Relaxed structures: Fm-3m Ag(111) on R3m KBrO3(11-20)

15 cells of Ag(111) on 4 of KBrO3(11-20), with [10-1] along [1-10-1]; the film is strained by +1.4% and −0.9% in the plane and +0.0% along its normal. The learned potential PET-MAD placed the film on the substrate, for up to three pairs of terminations. DFT then relaxed up to 6 Å on each side of the interface, with the rest of the substrate held and the rest of the film rigid, and the same atoms of each slab alone.

The interface (Ag75Br28K28O84), relaxed in r2SCAN+rVV10:
215
Lattice="8.6473 0 0 1.174 12.5828 0 0 0 44.8" pbc="T T F"
O 2.73 4.865 6.645
O 7.054 4.865 6.645
O 3.317 11.157 6.645
O 7.641 11.157 6.645
Br 2.545 3.468 7.524
Br 6.869 3.468 7.524
Br 3.132 9.759 7.524
Br 7.456 9.759 7.524
O 4.062 2.798 7.645
O 8.386 2.798 7.645
O 4.649 9.089 7.645
O 8.973 9.089 7.645
K 4.837 6.282 7.825
K 9.161 6.282 7.825
K 5.424 12.574 7.825
K 9.748 12.574 7.825
O 2.23 4.045 9.055
O 6.553 4.045 9.055
O 2.817 10.336 9.055
O 7.14 10.336 9.055
O 1.993 1.011 9.36
O 6.317 1.011 9.36
O 2.58 7.302 9.36
O 6.904 7.302 9.36
K 4.503 3.009 10.626
K 8.827 3.009 10.626
K 5.09 9.3 10.626
K 9.414 9.3 10.626
O 4.341 5.88 10.669
O 8.665 5.88 10.669
Br 2.72 6.272 10.665
Br 7.043 6.272 10.665
O 4.928 12.171 10.669
O 9.252 12.171 10.669
Br 3.307 12.563 10.665
Br 7.63 12.563 10.665
O 1.963 0.98 11.988
O 6.287 0.98 11.988
O 2.55 7.272 11.988
O 6.874 7.272 11.988
O 2.257 4.126 12.308
O 6.581 4.126 12.308
O 2.844 10.417 12.308
O 7.168 10.417 12.308
O 4.053 2.724 13.624
O 8.377 2.724 13.624
Br 2.423 3.104 13.624
Br 6.747 3.104 13.624
K 4.798 6.147 13.624
K 9.122 6.147 13.624
O 4.64 9.015 13.624
O 8.964 9.015 13.624
Br 3.01 9.396 13.624
Br 7.334 9.396 13.624
K 5.385 12.439 13.624
K 9.709 12.439 13.624
O 2.257 4.126 14.939
O 6.581 4.126 14.939
O 2.844 10.417 14.939
O 7.168 10.417 14.939
O 1.963 0.98 15.26
O 6.287 0.98 15.26
O 2.55 7.272 15.26
O 6.874 7.272 15.26
K 4.505 3.002 16.576
K 8.828 3.002 16.576
O 4.347 5.87 16.576
O 8.67 5.87 16.576
Br 2.717 6.25 16.576
Br 7.04 6.25 16.576
K 5.092 9.293 16.576
K 9.415 9.293 16.576
O 4.934 12.161 16.576
O 9.257 12.161 16.576
Br 3.304 12.541 16.576
Br 7.627 12.541 16.576
O 1.963 0.98 17.891
O 6.287 0.98 17.891
O 2.55 7.272 17.891
O 6.874 7.272 17.891
O 2.257 4.126 18.212
O 6.581 4.126 18.212
O 2.844 10.417 18.212
O 7.168 10.417 18.212
O 4.053 2.724 19.527
O 8.377 2.724 19.527
Br 2.423 3.104 19.527
Br 6.747 3.104 19.527
K 4.798 6.147 19.527
K 9.122 6.147 19.527
O 4.64 9.015 19.527
O 8.964 9.015 19.527
Br 3.01 9.396 19.527
Br 7.334 9.396 19.527
K 5.385 12.439 19.527
K 9.709 12.439 19.527
O 2.257 4.126 20.843
O 6.581 4.126 20.843
O 2.844 10.417 20.843
O 7.168 10.417 20.843
O 1.963 0.98 21.163
O 6.287 0.98 21.163
O 2.55 7.272 21.163
O 6.874 7.272 21.163
K 8.805 2.955 22.449
K 5.071 9.274 22.433
K 9.388 9.266 22.444
K 4.483 2.979 22.454
O 4.326 5.878 22.499
O 8.662 5.878 22.469
Br 2.703 6.26 22.48
Br 7.04 6.255 22.475
O 4.913 12.178 22.5
O 9.242 12.167 22.478
Br 7.617 12.543 22.475
Br 3.289 12.554 22.483
O 1.946 0.984 23.8
O 6.286 0.956 23.803
O 2.538 7.279 23.791
O 6.89 7.264 23.796
O 6.62 3.94 23.939
O 2.132 4.052 24.013
O 2.772 10.322 23.982
O 7.159 10.293 23.954
O 4.082 2.89 25.32
K 4.788 6.279 25.334
K 9.126 6.304 25.345
O 4.676 9.062 25.273
K 4.184 0.011 25.352
O 8.994 9.136 25.42
Br 3.12 9.613 25.444
Br 7.399 9.604 25.446
K 9.676 12.488 25.35
O 8.391 2.755 25.483
Br 2.512 3.405 25.495
Br 6.851 3.371 25.482
O 6.955 4.82 26.329
O 2.614 4.792 26.444
O 3.252 10.957 26.444
O 7.362 10.95 26.451
Ag 2.577 2.449 28.828
Ag 5.455 2.461 28.801
Ag 8.351 2.465 28.782
Ag 1.078 5.003 28.827
Ag 3.961 4.999 28.811
Ag 6.841 5 28.78
Ag 2.466 7.523 28.804
Ag 5.346 7.527 28.806
Ag 8.23 7.522 28.81
Ag 0.974 10.021 28.827
Ag 3.861 10.033 28.797
Ag 6.737 10.034 28.802
Ag 2.349 12.569 28.831
Ag 8.125 12.581 28.82
Ag 5.236 12.577 28.868
Ag 1.142 3.329 31.14
Ag 4.029 3.33 31.143
Ag 6.912 3.331 31.125
Ag 5.418 5.84 31.133
Ag 8.29 5.84 31.14
Ag 3.915 8.365 31.143
Ag 6.802 8.367 31.143
Ag 2.427 10.873 31.144
Ag 5.309 10.868 31.138
Ag 8.191 10.879 31.143
Ag 2.632 0.808 31.181
Ag 5.526 0.811 31.172
Ag 8.398 0.813 31.161
Ag 2.536 5.845 31.154
Ag 1.036 8.356 31.154
Ag 1.187 1.635 33.484
Ag 4.07 1.635 33.484
Ag 6.952 1.635 33.484
Ag 2.575 4.152 33.484
Ag 5.457 4.152 33.484
Ag 8.34 4.152 33.484
Ag 1.08 6.668 33.484
Ag 3.963 6.668 33.484
Ag 6.845 6.668 33.484
Ag 2.468 9.185 33.484
Ag 5.35 9.185 33.484
Ag 8.233 9.185 33.484
Ag 3.856 11.702 33.484
Ag 6.738 11.702 33.484
Ag 9.621 11.702 33.484
Ag 2.617 2.481 35.831
Ag 5.499 2.481 35.831
Ag 8.382 2.481 35.831
Ag 1.122 4.998 35.831
Ag 4.005 4.998 35.831
Ag 6.887 4.998 35.831
Ag 2.51 7.514 35.831
Ag 5.393 7.514 35.831
Ag 8.275 7.514 35.831
Ag 1.015 10.031 35.831
Ag 3.898 10.031 35.831
Ag 6.78 10.031 35.831
Ag 2.403 12.547 35.831
Ag 5.286 12.547 35.831
Ag 8.168 12.547 35.831
Ag 2.659 0.803 38.186
Ag 5.542 0.803 38.186
Ag 8.424 0.803 38.186
Ag 1.165 3.32 38.186
Ag 4.047 3.32 38.186
Ag 6.929 3.32 38.186
Ag 2.552 5.837 38.186
Ag 5.435 5.837 38.186
Ag 8.317 5.837 38.186
Ag 1.058 8.353 38.186
Ag 3.94 8.353 38.186
Ag 6.822 8.353 38.186
Ag 2.445 10.87 38.186
Ag 5.328 10.87 38.186
Ag 8.21 10.87 38.186

The strained slab of Fm-3m Ag(111) alone (Ag75), relaxed in r2SCAN+rVV10:
75
Lattice="8.6473 0 0 1.174 12.5828 0 0 0 23.04" pbc="T T F"
Ag 2.578 2.469 6.823
Ag 5.462 2.472 6.821
Ag 8.345 2.472 6.818
Ag 1.083 4.989 6.821
Ag 3.965 4.986 6.822
Ag 6.847 4.987 6.82
Ag 2.469 7.504 6.822
Ag 5.351 7.504 6.821
Ag 8.234 7.505 6.821
Ag 0.975 10.02 6.821
Ag 3.857 10.02 6.82
Ag 6.74 10.023 6.824
Ag 2.36 12.535 6.821
Ag 5.243 12.538 6.824
Ag 8.127 12.539 6.821
Ag 2.632 0.803 9.182
Ag 5.518 0.803 9.18
Ag 8.4 0.806 9.178
Ag 1.14 3.322 9.177
Ag 4.024 3.32 9.179
Ag 6.907 3.319 9.177
Ag 2.53 5.837 9.178
Ag 5.412 5.836 9.177
Ag 8.295 5.837 9.179
Ag 1.034 8.353 9.178
Ag 3.916 8.352 9.178
Ag 6.799 8.351 9.18
Ag 2.421 10.869 9.177
Ag 5.303 10.869 9.18
Ag 8.188 10.87 9.176
Ag 1.206 1.656 11.519
Ag 4.088 1.656 11.519
Ag 6.971 1.656 11.519
Ag 2.594 4.172 11.519
Ag 5.476 4.172 11.519
Ag 8.358 4.172 11.519
Ag 1.099 6.689 11.519
Ag 3.981 6.689 11.519
Ag 6.864 6.689 11.519
Ag 2.487 9.206 11.519
Ag 5.369 9.206 11.519
Ag 8.252 9.206 11.519
Ag 3.874 11.722 11.519
Ag 6.757 11.722 11.519
Ag 9.639 11.722 11.519
Ag 2.636 2.502 13.866
Ag 5.518 2.502 13.866
Ag 8.401 2.502 13.866
Ag 1.141 5.018 13.866
Ag 4.023 5.018 13.866
Ag 6.906 5.018 13.866
Ag 2.529 7.535 13.866
Ag 5.411 7.535 13.866
Ag 8.294 7.535 13.866
Ag 1.034 10.051 13.866
Ag 3.917 10.051 13.866
Ag 6.799 10.051 13.866
Ag 2.422 12.568 13.866
Ag 5.304 12.568 13.866
Ag 8.187 12.568 13.866
Ag 2.678 0.824 16.222
Ag 5.56 0.824 16.222
Ag 8.443 0.824 16.222
Ag 1.183 3.341 16.222
Ag 4.066 3.341 16.222
Ag 6.948 3.341 16.222
Ag 2.571 5.857 16.222
Ag 5.453 5.857 16.222
Ag 8.336 5.857 16.222
Ag 1.076 8.374 16.222
Ag 3.959 8.374 16.222
Ag 6.841 8.374 16.222
Ag 2.464 10.89 16.222
Ag 5.346 10.89 16.222
Ag 8.229 10.89 16.222
